Relaxed crystal structures

Bi2Ge2Te5 (P-3m1), relaxed in r2SCAN+rVV10:
{"group": "P-3m1", "cell": {"a": 4.268, "c": 17.885}, "sites": [["Bi", "2d", "1/3", "2/3", 0.1176], ["Ge", "2c", 0, 0, 0.3391], ["Te", "1a", 0, 0, 0], ["Te", "2d", "1/3", "2/3", 0.4161], ["Te", "2d", "1/3", "2/3", 0.7822]]}

Ge2Sb2Te5 (P-3m1), relaxed in rev-vdW-DF2:
{"group": "P-3m1", "cell": {"a": 4.204, "c": 18.044}, "sites": [["Sb", "2d", "1/3", "2/3", 0.1127], ["Te", "2c", 0, 0, 0.3689], ["Te", "1a", 0, 0, 0], ["Ge", "2d", "1/3", "2/3", 0.4488], ["Te", "2d", "1/3", "2/3", 0.7897]]}

Ge2Sb2Te5 (P-3m1), relaxed in r2SCAN+rVV10:
{"group": "P-3m1", "cell": {"a": 4.16, "c": 18.512}, "sites": [["Sb", "2d", "1/3", "2/3", 0.1096], ["Te", "2c", 0, 0, 0.3737], ["Te", "1a", 0, 0, 0], ["Ge", "2d", "1/3", "2/3", 0.451], ["Te", "2d", "1/3", "2/3", 0.7962]]}
